Relaxed structures: amorphous Ge22In16Te62

A learned potential made each cell by melting and quenching, and DFT then relaxed it at 0 K.

A cell of the glass, with its volume free (Ge22In16Te62), relaxed in r2SCAN+rVV10:
100
Lattice="15.0233 0 0 0 15.0233 0 0 0 15.0233" pbc="T T T"
Ge 8.736 11.516 0.105
Te 4.524 5.128 0.276
Te 12.761 6.461 0.28
Te 11.436 2.246 0.608
Te 2.831 11.428 0.557
Te 10.642 13.594 0.813
Te 3.632 0.746 0.954
Te 6.529 12.825 1.233
Te 14.524 14.54 1.525
Ge 6.829 8.263 1.93
Te 0.591 3.366 1.967
Te 4.236 8.448 2.41
Ge 0.97 9.148 2.457
Te 13.416 9.872 2.489
In 8.611 14.385 2.647
In 13.907 5.411 2.675
Ge 10.325 6.898 2.667
Te 7.715 6 2.779
Te 8.157 10.267 2.908
Te 7.826 2.058 3.042
Ge 14.457 12.139 3.707
Te 11.455 4.744 3.955
Te 4.37 3.786 4.216
In 3.337 6.379 4.252
Te 0.578 7.115 4.257
Te 1.955 11.064 4.381
Te 1.68 14.705 4.404
Te 12.846 0.614 4.678
Te 10.336 8.848 4.766
Te 9.188 12.935 4.913
In 2.203 2.322 5.263
Te 9.074 2.591 5.474
Te 5.741 13.677 5.451
Ge 5.79 1.472 5.939
In 10.455 0.109 6.007
Te 5.655 9.919 5.96
Te 0.092 3.926 6.185
Te 6.786 6.097 6.332
Te 13.258 11.673 6.311
Ge 3.303 14.061 6.335
Te 12.672 8.173 6.425
In 11.966 5.418 6.742
Ge 13.664 1.856 6.781
In 8.31 8.506 6.834
In 0.874 10.727 6.924
Te 4.281 7.463 6.985
Te 3.572 1.286 7.654
Te 1.201 8.083 7.836
Te 11.705 2.966 8.093
Te 3.563 4.594 8.141
Te 7.654 2.002 8.227
Te 9.579 10.612 8.289
Ge 13.156 13.46 8.28
Te 14.981 0.271 8.422
In 5.157 11.217 8.416
Te 2.561 12.484 8.437
Te 6.691 13.529 8.498
In 6.389 4.502 8.653
Te 9.97 6.565 8.653
Te 10.787 14.396 8.709
Ge 11.628 8.752 9.014
Ge 13.47 5.424 10.092
Te 13.563 11.627 10.084
Ge 2.682 4.471 10.61
In 1.289 8.178 10.637
Te 5.699 9.589 10.649
Te 0.318 3.459 10.793
In 8.428 10.301 10.856
Ge 7.185 13.951 11.027
Te 8.003 1.385 11.054
Te 7.013 5.794 11.074
Ge 9.777 5.984 11.507
Te 4.099 2.498 11.661
Te 11.801 3.842 11.68
Te 3.432 6.695 11.675
Te 13.824 7.576 11.664
Te 2.114 10.758 11.694
Te 12.411 0.16 12.151
Te 10.347 8.731 12.203
Ge 13.997 13.069 12.229
Te 4.833 13.765 12.332
Te 1.19 14.51 12.282
Te 8.99 12.616 12.405
Ge 4.609 10.931 13.019
In 6.141 4.055 13.11
Ge 10.117 0.439 13.866
Te 0.27 3.667 14.119
Ge 1.031 10.274 14.054
Te 13.658 11.272 14.153
In 2.975 2.952 14.266
Ge 11.461 4.474 14.256
Te 9.026 5.437 14.281
In 13.879 1.146 14.367
Te 6.986 8.695 14.359
Ge 3.735 7.69 14.638
Ge 5.714 14.807 14.643
Te 7.252 1.916 14.701
Te 1.003 7.755 14.765
Ge 9.61 8.113 14.758
In 1.664 13.912 14.98

A cell of the glass, with its volume free (Ge22In16Te62), relaxed in r2SCAN+rVV10:
100
Lattice="14.9681 0 0 0 14.9681 0 0 0 14.9681" pbc="T T T"
Te 14.281 1.747 0.277
In 6.872 3.329 0.341
Te 9.18 4.954 0.401
Te 13.543 5.864 1.049
Te 2.639 8.157 1.225
Te 13.198 10.337 1.394
In 8.015 12.008 1.42
Te 5.27 11.078 1.504
Te 7.983 14.765 1.64
Te 4.038 0.443 1.692
In 2.854 12.862 1.707
In 12.802 13.175 1.673
Ge 13.393 3.426 2.091
Te 0.055 14.793 2.128
Te 2.444 3.776 2.34
Ge 4.769 5.329 2.288
In 1.013 6.263 2.522
Te 6.923 7.771 2.767
Te 10.953 2.968 2.978
Te 6.443 3.343 3.157
Ge 5.868 14.027 3.164
Te 10.852 7.514 3.484
Ge 8.639 5.861 3.748
Te 10.976 13.918 3.732
Te 1.46 11.733 3.81
Te 8.968 11.865 4.242
Te 14.782 3.258 4.334
Ge 3.081 8.869 4.441
Te 6.681 9.711 4.737
Te 4.503 6.374 4.784
Te 0.609 7.772 4.913
In 10.889 9.874 4.981
Te 5.571 0.973 5.224
Te 12.371 2.122 5.26
Te 2.642 0.896 5.42
Ge 1.047 13.769 5.502
In 13.22 13.925 5.555
Te 8.661 1.099 5.749
Te 12.168 6.254 5.686
Te 13.339 10.969 5.819
Te 2.959 4.469 6.132
Te 8.117 5.841 6.502
In 6.251 7.977 7.043
Te 5.667 13.396 6.977
Ge 1.281 6.286 7.068
Te 3.669 9.349 7.201
Ge 8.567 13.776 7.287
Te 1.372 12.148 7.549
Te 9.916 9.448 7.577
Te 14.158 4.843 7.816
Ge 10.48 6.609 7.8
Ge 8.211 2.496 8.076
Te 11.652 14.239 8.062
Te 10.82 3.237 8.278
In 11.929 11.375 8.421
Te 13.792 8.388 8.482
Ge 2.214 7.81 8.921
Te 0.251 1.527 8.963
Te 4.734 2.38 9.103
Ge 5.548 14.837 9.149
Te 4.421 6.109 9.512
Te 7.227 9.108 9.535
In 1.145 13.891 9.661
Te 8.098 0.08 9.789
Ge 5.203 11.371 9.922
Ge 14.282 6.36 10.137
Te 14.215 10.71 10.058
In 12.883 0.441 10.425
Te 7.918 4.74 10.685
In 2.345 2.218 10.766
Ge 10.421 3.722 10.788
Te 3.825 13.774 10.816
Ge 5.346 8.055 11.005
Te 1.98 4.987 11.113
Te 10.352 11.795 11.098
Te 3.363 9.765 11.329
Te 10.24 7.876 11.519
In 5.95 2.915 11.722
Te 12.03 5.659 11.787
Te 14.375 13.507 11.848
Ge 12.188 9.903 11.908
Te 10.993 1.606 12.185
Ge 8.439 10.14 12.201
Te 6.689 12.24 12.196
Te 14.523 3.817 12.382
Te 14.645 8.087 12.794
In 8.443 6.332 13.079
Te 2.481 1.066 13.367
Te 7.098 1.083 13.545
Te 6.177 8.04 13.487
In 4.663 10.928 13.707
Te 4.786 4.625 13.79
Ge 0.558 5.75 14.002
Te 1.966 12.11 14.096
Ge 4.757 14.637 14.102
Ge 11.687 11.025 14.174
Te 11.416 13.625 14.275
Ge 2.274 3.666 14.504
In 0.663 9.69 14.918
Te 9.319 9.978 14.955

A cell of the glass, with its volume free (Ge22In16Te62), relaxed in r2SCAN+rVV10:
100
Lattice="14.9829 0 0 0 14.9829 0 0 0 14.9829" pbc="T T T"
Te 10.694 2.284 0.045
Te 0.088 1.692 0.178
Te 4.495 14.593 0.167
Te 13.746 8.642 0.336
Te 10.572 6.546 0.398
Te 0.469 12.554 0.597
Ge 7.41 3.265 0.708
In 8.665 9.441 0.717
In 3.277 12.17 0.859
Ge 2.689 8.123 1.05
Ge 3.733 3.539 1.25
Te 11.281 11.242 1.267
Te 7.027 11.669 1.355
Ge 11.243 4.3 1.559
Ge 9.337 13.237 1.815
Te 13.714 4.559 2.315
Te 5.819 4.631 2.389
Te 0.567 8.726 2.413
Te 7.096 0.474 2.542
Te 11.914 0.312 2.86
Te 4.548 8.07 2.875
Te 1.566 0.762 3.43
Te 9.108 8.252 3.369
Te 9.476 4.192 3.452
Ge 10.935 10.209 3.593
Te 2.143 4.713 3.679
Te 3.43 11.704 3.688
In 9.478 1.403 3.781
In 6.307 11.44 4.097
Te 14.196 11.973 4.071
Ge 3.32 14.214 4.533
Ge 5.656 0.093 4.705
Ge 3.108 6.941 4.76
Te 13.068 9.296 4.792
Ge 12.19 13.558 4.81
Te 9.928 12.187 5.029
Te 7.3 9.094 5.314
Ge 1.796 2.583 5.475
Ge 14.516 5.648 5.473
Te 11.837 6.575 5.593
Te 13.968 2.902 5.726
Te 1.585 8.769 5.786
Te 5.336 2.391 5.851
Te 6.708 13.288 6.213
Ge 10.935 3.751 6.409
Te 9.655 1.087 6.621
In 0.222 12.623 6.716
Te 8.363 4.988 6.811
Te 4.196 5.972 6.953
Te 2.692 13.84 7.058
Ge 7.551 2.511 7.214
Te 12.823 14.172 7.349
Te 10.53 10.427 7.7
Te 5.385 10.203 8.142
Te 14.395 10.288 8.173
Te 0.102 6.101 8.284
In 2.947 8.195 8.294
In 12.291 6.591 8.401
In 14.171 3.395 8.537
In 6.56 6.051 8.769
Te 7.597 8.705 9.098
Ge 12.306 11.967 9.094
Te 11.471 3.924 9.165
Te 1.582 2.22 9.271
Ge 6.946 1.944 9.569
Te 5.179 0.002 9.71
Te 5.062 3.791 9.752
Te 11.054 8.624 9.832
In 6.389 12.398 9.828
Ge 1.279 9.587 9.906
Te 9.118 13.222 10.13
Te 1.031 13.711 10.123
Te 12.518 0.647 11.231
Te 4.309 7.419 11.182
Te 2.341 11.565 11.29
Te 8.734 2.084 11.402
Te 14.827 8.119 11.518
Te 1.846 3.289 11.79
Te 8.416 5.766 11.786
In 1.814 6.117 11.794
Ge 14.189 13.872 12.048
In 5.67 5.133 12.239
In 7.313 8.533 12.151
Ge 7.654 14.726 12.2
Te 13.082 11.572 12.41
Te 13.129 5.065 12.509
Te 6.229 11.309 12.464
In 9.098 11.82 12.583
Te 3.071 14.635 12.792
Te 10.008 9.263 13.119
In 13.032 2.403 13.377
Ge 0.362 10.373 13.518
Te 5.328 2.933 13.901
Ge 0.69 14.527 13.911
Te 9.717 14.063 14.102
Te 3.69 9.797 14.329
Ge 8.276 5.497 14.53
Te 2.254 5.785 14.75
Te 6.518 7.51 14.799
In 14.318 5.873 14.888

A cell of the glass, with its volume free (Ge22In16Te62), relaxed in r2SCAN+rVV10:
100
Lattice="14.9738 0 0 0 14.9738 0 0 0 14.9738" pbc="T T T"
Ge 5.643 12.517 0.018
Te 12.227 12.717 0.076
Te 6.249 3.856 0.218
Te 9.38 0.931 0.277
Te 4.487 14.872 0.335
Te 7.884 7.689 0.512
In 13.951 6.864 0.611
Ge 1.838 10.794 0.847
In 6.834 1.451 1.648
In 3.205 6.516 1.578
Ge 10.848 2.745 1.826
Te 1.046 8.305 1.919
Ge 14.146 14.312 1.854
Te 7.314 12.313 2.009
Te 13.459 5.048 2.748
Te 5.432 7.833 2.666
Te 10.438 10.728 2.722
In 3.609 14.163 2.973
Te 3.144 4.126 3.082
Te 11.353 14.946 3.393
Te 8.715 2.94 3.49
In 5.704 10.515 3.453
Te 3.015 11.443 3.494
Te 14.223 12.03 3.5
Te 1.247 0.562 3.708
Te 9.805 6.874 3.795
Te 6.219 14.834 4.048
Ge 11.678 12.427 4.138
Ge 12.278 6.487 4.572
Ge 8.264 5.007 5.195
Te 13.207 8.826 5.212
Ge 10.029 9.442 5.15
Ge 3.35 5.564 5.253
Ge 0.942 13.328 5.341
Te 1.43 7.329 5.368
Te 5.642 2.271 5.51
Te 5.736 6.715 5.545
In 12.391 0.889 5.794
Te 7.307 10.045 5.759
Te 14.159 3.157 5.955
Ge 8.322 12.57 6.257
Ge 2.54 1.857 6.595
Ge 12.488 5.058 6.68
Te 11.026 12.017 6.655
Te 4.096 9.703 7.236
Te 3.763 13.498 7.188
Te 10.046 4.304 7.419
Te 14.099 14.297 7.39
Te 10.214 1.497 7.541
Te 3.03 4.297 7.564
Te 9.681 7.939 7.95
In 12.379 8.687 7.928
Te 6.492 1.496 8.021
Ge 0.41 1.675 7.966
In 1.207 6.554 8.029
Te 6.428 5.841 8.149
Te 1.383 10.319 8.053
Ge 3.967 0.819 8.45
Te 13.494 6.126 8.861
In 5.28 11.71 8.892
Ge 1.647 12.826 8.923
Te 8.022 12.283 8.98
In 4.871 7.822 9.297
Te 13.443 10.617 9.558
Ge 11.881 1.19 9.794
In 8.981 9.578 10.187
Te 0.594 2.826 10.427
Te 2.356 7.374 10.452
Te 11.136 3.491 10.86
Te 3.423 12.37 11.015
Te 3.747 0.154 11.07
Te 5.021 3.765 11.105
Te 6.296 9.385 11.237
Te 9.939 14.72 11.205
Te 7.749 1.496 11.355
Te 7.704 5.397 11.52
Te 14.055 14.063 11.489
Te 10.1 7.083 11.621
Te 11.021 11.125 11.586
Ge 2.62 4.801 12.125
Ge 12.911 8.962 12.138
In 13.467 3.725 12.269
In 0.889 0.921 12.882
Te 14.713 6.145 12.955
Te 0.291 10.163 13.016
Te 7.22 13.04 12.965
In 6.344 7.248 13.206
In 11.761 0.04 13.435
Ge 4.993 2.218 13.354
In 8.564 3.277 13.521
Ge 14.377 12.501 13.57
Te 3.592 6.849 13.739
Te 8.977 10.978 13.682
Ge 10.068 7.124 14.239
Te 2.473 2.839 14.301
Te 13.543 1.98 14.53
Te 4.187 10.4 14.514
Te 10.821 4.641 14.688
Te 1.295 13.695 14.916
Te 11.955 8.787 14.958

A cell of the glass, with its volume free (Ge22In16Te62), relaxed in r2SCAN+rVV10:
100
Lattice="15.0214 0 0 0 15.0214 0 0 0 15.0214" pbc="T T T"
Te 4.633 13.437 0.407
In 9.732 14.099 0.549
Te 13.451 3.787 0.61
Te 0.123 12.209 0.742
Ge 5.022 4.723 0.829
Te 3.266 9.142 0.806
In 3.893 1.057 1.146
Te 10.164 7.285 1.4
Ge 1.151 7.289 1.489
In 12.748 8.198 2.137
Te 7.451 10.683 2.127
Te 12.144 14.775 2.102
Te 1.243 1.081 2.168
Ge 11.906 2.372 2.154
Ge 1.781 10.904 2.212
Te 9.386 3.062 2.261
Te 6.764 6.274 2.466
In 5.437 8.774 2.682
Te 7.991 14.423 2.801
Te 5.508 2.517 2.948
Ge 9.344 9.163 3.083
Te 11.475 10.696 3.155
Te 3.369 12.44 3.656
In 9.617 5.51 3.779
Te 3.398 6.028 3.762
Ge 1.551 14.283 4.01
Ge 10.408 13.921 4.117
Te 0.423 9.751 4.154
Te 13.168 2.636 4.442
Te 1.362 4.237 4.388
Ge 8.213 1.723 4.501
Te 13.736 7.124 4.552
Te 14.205 13.469 4.73
In 6.64 12.283 4.753
In 3.675 2.507 5.01
In 2.489 8.21 5.318
Te 12.053 4.99 5.358
Ge 6.521 6.57 5.444
Te 9.034 7.924 5.412
Te 5.094 9.272 5.491
Ge 11.581 11.971 5.613
Te 10.449 0.824 6.032
Te 8.116 4.171 6.058
Te 2.158 0.484 6.249
Te 6.198 0.248 6.624
Te 9.087 11.495 6.677
Ge 1.593 4.631 7.05
Ge 15.013 12.462 7.073
Te 4.271 4.205 7.252
Te 13.253 10.507 7.488
Te 2.317 11.38 7.54
In 8.769 14.171 7.62
Te 1.134 7.168 7.654
In 3.981 13.69 7.838
Te 14.745 3.165 8.026
Te 6.746 6.619 8.489
Ge 8.968 4.903 8.648
Te 11.212 6.865 8.666
In 5.652 2.079 8.824
Te 14.769 14.353 8.904
Ge 12.035 12.466 9.052
Ge 7.598 9.005 9.445
In 12.895 4.757 9.474
Te 6.135 12.357 9.543
Te 11.445 2.34 9.592
Ge 3.148 7.281 9.636
Te 4.871 9.759 9.615
Te 3.538 0.563 9.995
Te 10.522 10.457 10.205
Te 8.5 14.611 10.398
Te 7.458 3.119 10.705
Te 3.281 4.777 10.821
Te 14.068 12.493 10.815
Te 0.342 1.813 11.256
In 6.265 5.626 11.327
Ge 4.859 13.722 11.469
In 11.006 7.019 11.573
Ge 12.789 1.79 11.749
Te 1.672 8.288 11.711
Te 2.707 12.173 11.679
Te 8.14 7.923 11.845
Te 13.888 5.634 11.973
In 9.213 12.26 11.998
Te 12.267 9.472 12.156
Ge 4.224 9.933 12.334
Te 11.99 14.549 12.737
Ge 2.776 6.239 12.947
Te 10.057 4.869 13.107
Ge 12.422 3.8 13.191
Te 6.707 11.414 13.151
Ge 6.385 14.109 13.467
Te 9.798 1.104 13.675
Te 4.322 2.314 13.695
Te 5.162 6.853 13.779
Te 0.897 1.002 13.861
In 2.036 13.44 14.138
Te 10.55 11.711 14.451
Te 6.843 3.154 14.583
Te 1.575 5.128 14.916
Te 14.27 8.407 14.89

A cell of the glass, with its volume free (Ge22In16Te62), relaxed in r2SCAN+rVV10:
100
Lattice="15.0713 0 0 0 15.0713 0 0 0 15.0713" pbc="T T T"
Te 9.527 4.859 0.032
Te 12.622 0.593 0.11
Te 2.788 13.571 0.212
Te 1.503 1.576 0.291
Ge 4.451 3.76 0.255
Te 5.832 5.992 0.603
Te 1.003 7.87 0.691
Te 8.371 10.144 0.669
In 12.089 11.295 0.895
In 3.741 7.7 1.275
Ge 0.174 3.581 1.378
Te 4.05 11.566 1.632
Te 14.766 11.739 1.705
Te 10.732 13.762 1.917
Te 6.805 14.085 1.862
In 7.382 1.787 1.96
Ge 3.313 2.492 2.339
Ge 14.944 14.953 2.602
Ge 9.942 4.968 2.659
Te 2.022 4.775 2.783
Te 12.309 6.077 2.911
Te 9.964 2.391 2.973
Te 10.965 9.66 3.105
Te 13.823 2.429 3.279
Te 9.22 11.821 3.426
Te 7.904 6.344 3.606
Te 5.488 2.645 3.83
Te 0.645 8.127 3.909
Ge 3.288 8.364 3.906
Te 2.219 0.445 4.001
Ge 14.847 10.628 4.099
Te 13.467 14.052 4.763
Te 6.216 10.829 4.912
Ge 0.842 2.584 5.133
Ge 12.507 10.942 5.129
Te 1.696 12.155 5.061
Ge 3.647 10.417 5.296
Te 8.773 14.603 5.44
Ge 12.482 6.309 5.525
Te 3.93 6.432 5.574
Ge 8.807 6.486 6.046
Ge 12.089 8.683 6.234
Ge 14.485 0.758 6.388
Te 7.922 1.997 6.481
Te 10.657 4.784 6.579
Te 14.491 4.986 6.637
In 7.036 12.71 6.824
Te 9.512 8.86 6.864
In 1.574 6.708 7.241
Te 12.096 1.572 7.524
Te 3.853 2.992 7.486
In 10.754 14.062 7.574
Te 7.097 5.478 7.804
Te 12.749 12.118 7.84
Te 3.637 10.136 7.854
Ge 5.859 1.447 8.061
In 5.047 7.613 8.135
Te 0.822 9.271 8.062
Te 4.928 14.028 8.223
Te 0.788 14.547 8.263
Te 13.087 8.269 8.631
Te 8.82 12.523 9.1
In 2.045 1.765 9.27
Ge 11.65 10.441 9.659
Ge 8.514 6.748 9.817
Te 3.126 6.483 9.855
Te 6.903 9.016 9.855
In 13.188 2.093 10.116
Te 0.281 3.85 10.085
Te 6.83 1.883 10.443
In 6.917 14.172 10.438
Ge 4.529 4.301 10.839
Te 13.831 14.534 10.897
Te 14.079 10.658 10.971
Te 3.061 11.56 11.166
Te 11.926 6.332 11.493
Te 10.913 3.058 11.606
Te 3.049 0.912 11.825
Te 6.921 5.508 11.767
Te 9.848 0.479 12.014
In 1.476 13.62 12.136
Ge 6.031 8.022 12.319
In 13.793 8.264 12.486
Ge 1.13 2.747 12.824
Te 6.526 12.844 12.863
Ge 12.06 14.459 12.901
Te 1.516 8.001 12.96
Te 8.504 9.127 13.1
Te 3.027 4.683 13.226
Te 10.963 12.103 13.277
Te 14.598 11.901 13.483
Ge 2.236 10.605 13.566
In 10.488 7.189 13.745
Te 6.47 2.255 14.291
In 11.842 3.214 14.357
Te 14.106 4.867 14.477
In 5.275 14.735 14.602
Te 4.772 9.797 14.658
Te 12.582 8.55 15.016
In 8.661 12.884 14.958
